Relaxed structures: Pna21 ZnCl2(100) on Cmcm InI(001)

2 cells of ZnCl2(100) on 3 of InI(001), with [01-1] along [310]; the film is strained by +4.3% and −3.4% in the plane and +0.7% along its normal. The learned potential PET-MAD placed the film on the substrate, for up to three pairs of terminations. DFT then relaxed up to 6 Å on each side of the interface, with the rest of the substrate held and the rest of the film rigid, and the same atoms of each slab alone.

The interface (48 Cl, 30 I, 30 In and 24 Zn atoms), relaxed in r2SCAN+rVV10:
132
Lattice="7.2779 6.3142 0 -7.2779 6.3142 0 0 0 56" pbc="T T F"
I -4.857 7.943 7.41
I -0.005 7.943 7.41
I 4.847 7.943 7.41
In -2.435 4.804 7.514
In 2.417 4.804 7.514
In -0.009 11.119 7.514
In 0.014 1.176 9.661
In -2.412 7.491 9.661
In 2.44 7.491 9.661
I -4.856 4.383 9.756
I -0.004 4.383 9.756
I 4.848 4.383 9.756
In -2.426 5.055 12.151
In 2.426 5.055 12.151
I -4.852 8.162 12.151
I 0 8.162 12.151
I 4.852 8.162 12.151
In 0 11.369 12.151
In 0 1.259 14.506
I -4.852 4.467 14.506
I 0 4.467 14.506
I 4.852 4.467 14.506
In -2.426 7.573 14.506
In 2.426 7.573 14.506
In -2.426 5.055 16.862
In 2.426 5.055 16.862
I -4.852 8.162 16.862
I 0 8.162 16.862
I 4.852 8.162 16.862
In 0 11.369 16.862
In 0 1.259 19.217
I -4.852 4.467 19.217
I 0 4.467 19.217
I 4.852 4.467 19.217
In -2.426 7.573 19.217
In 2.426 7.573 19.217
In -2.426 5.055 21.573
In 2.426 5.055 21.573
I -4.852 8.162 21.573
I 0 8.162 21.573
I 4.852 8.162 21.573
In 0 11.369 21.573
In 0 1.259 23.928
I -4.852 4.467 23.928
I 0 4.467 23.928
I 4.852 4.467 23.928
In -2.426 7.573 23.928
In 2.426 7.573 23.928
In 0.002 11.468 26.167
In -2.266 5.014 26.302
In 2.296 4.979 26.335
I -4.786 8.142 26.265
I 4.807 8.158 26.257
I -0.013 8.281 26.308
I -0.013 4.463 28.592
In 2.219 7.499 28.649
In 0.007 1.206 28.707
In -2.11 7.381 28.838
I -4.582 4.603 28.889
I 4.593 4.553 28.892
Cl 0.07 8.128 30.843
Zn 3.66 4.14 31.283
Cl -0.206 1.757 31.432
Zn -3.946 4.123 31.362
Cl -3.816 8.146 31.437
Cl 3.586 8.15 31.5
Cl 1.709 5.008 32.064
Cl -2.039 4.934 32.321
Zn 1.571 7.286 32.283
Cl 5.368 4.946 32.537
Zn -5.706 7.289 32.487
Cl -5.658 5.002 32.564
Cl 1.594 8.029 34.423
Zn -1.982 4.14 34.476
Cl 1.688 1.767 34.609
Cl -2.018 1.867 34.611
Cl -2.023 8.166 34.601
Zn -1.952 10.438 34.642
Cl -0.134 5.006 35.478
Zn -0.187 0.988 35.627
Cl -3.796 4.92 35.616
Cl 3.442 4.926 35.627
Zn -0.199 7.278 35.625
Cl -0.147 11.334 35.676
Cl -0.172 1.772 37.748
Zn -3.83 4.126 37.743
Zn 3.447 4.126 37.743
Cl -0.172 8.087 37.748
Cl -3.791 8.158 37.798
Cl 3.487 8.158 37.798
Cl -1.984 4.912 38.822
Cl 5.294 4.912 38.822
Cl -5.654 5.003 38.774
Cl 1.624 5.003 38.774
Zn -5.617 7.283 38.829
Zn 1.661 7.283 38.829
Zn -1.976 4.126 40.949
Zn -1.976 10.441 40.949
Cl -2.02 1.846 41.006
Cl 1.649 1.757 40.957
Cl 1.649 8.072 40.957
Cl -2.02 8.16 41.006
Zn -0.196 0.968 42.036
Cl -3.805 4.936 42.033
Cl 3.472 4.936 42.033
Cl -0.149 5 41.981
Zn -0.196 7.282 42.036
Cl -0.149 11.314 41.981
Cl -0.186 1.771 44.154
Zn -3.778 4.218 44.188
Zn 3.5 4.218 44.188
Cl -0.186 8.086 44.154
Cl -3.735 8.233 44.236
Cl 3.542 8.233 44.236
Cl -5.664 5.073 45.141
Cl 1.614 5.073 45.141
Zn -5.56 7.339 45.182
Zn 1.718 7.339 45.182
Cl -1.984 4.877 45.395
Cl 5.294 4.877 45.395
Cl 1.437 1.877 47.292
Cl 1.438 8.191 47.292
Zn -2.41 4.309 47.611
Zn 4.868 4.309 47.611
Zn -0.447 0.876 47.835
Zn -0.447 7.191 47.835
Cl -2.344 8.284 47.822
Cl 4.934 8.284 47.822
Cl -4.189 5.041 48.547
Cl 3.089 5.042 48.547
Cl -0.417 5.104 48.523
Cl -0.417 11.418 48.523

The strained slab of Pna21 ZnCl2(100) alone (48 Cl and 24 Zn atoms), relaxed in r2SCAN+rVV10:
72
Lattice="7.2779 6.3142 0 -7.2779 6.3142 0 0 0 30.72" pbc="T T F"
Cl -0.548 1.915 6.705
Cl -0.55 8.238 6.705
Cl -4.05 8.296 6.721
Cl 3.226 8.297 6.713
Zn -4.078 4.068 7.406
Zn 3.197 4.069 7.407
Cl 1.302 5.167 7.42
Cl 1.301 11.475 7.435
Zn 1.234 1.188 7.634
Zn 1.232 7.507 7.631
Cl -2.192 5.064 7.956
Cl 5.083 5.067 7.957
Cl 1.662 1.758 9.852
Cl 1.66 8.07 9.85
Cl -2.018 1.946 10.112
Zn -1.912 4.21 10.063
Cl -2.017 8.26 10.112
Zn -1.911 10.525 10.063
Cl -0.089 5.105 11.017
Cl -0.09 11.419 11.018
Zn -0.13 1.091 11.057
Cl -3.812 4.962 11.097
Cl 3.467 4.962 11.097
Zn -0.13 7.405 11.057
Cl -0.165 1.801 13.216
Zn -3.823 4.154 13.212
Zn 3.455 4.154 13.212
Cl -0.165 8.115 13.216
Cl -3.783 8.187 13.266
Cl 3.495 8.187 13.266
Cl -5.646 5.031 14.243
Cl 1.632 5.031 14.243
Cl -1.976 4.941 14.29
Cl 5.302 4.941 14.29
Zn -5.609 7.312 14.297
Zn 1.669 7.312 14.297
Cl 1.657 1.786 16.425
Zn -1.968 4.155 16.418
Cl 1.657 8.1 16.425
Zn -1.968 10.469 16.418
Cl -2.012 1.874 16.474
Cl -2.012 8.188 16.474
Cl -0.141 5.028 17.449
Cl -0.141 11.343 17.449
Zn -0.188 0.996 17.504
Cl -3.798 4.965 17.501
Cl 3.48 4.965 17.501
Zn -0.188 7.311 17.504
Cl -0.179 1.8 19.622
Cl -0.178 8.114 19.622
Zn -3.77 4.247 19.656
Zn 3.508 4.247 19.656
Cl -3.728 8.262 19.705
Cl 3.55 8.262 19.705
Cl -5.656 5.102 20.609
Cl 1.622 5.102 20.609
Zn -5.553 7.367 20.651
Zn 1.725 7.367 20.651
Cl -1.976 4.906 20.863
Cl 5.302 4.906 20.863
Cl 1.445 1.905 22.761
Cl 1.445 8.22 22.761
Zn -2.402 4.338 23.08
Zn 4.876 4.338 23.08
Zn -0.439 0.905 23.304
Zn -0.44 7.219 23.304
Cl -2.336 8.313 23.29
Cl 4.941 8.313 23.29
Cl -4.181 5.07 24.015
Cl -0.409 5.132 23.991
Cl 3.097 5.07 24.015
Cl -0.409 11.446 23.991
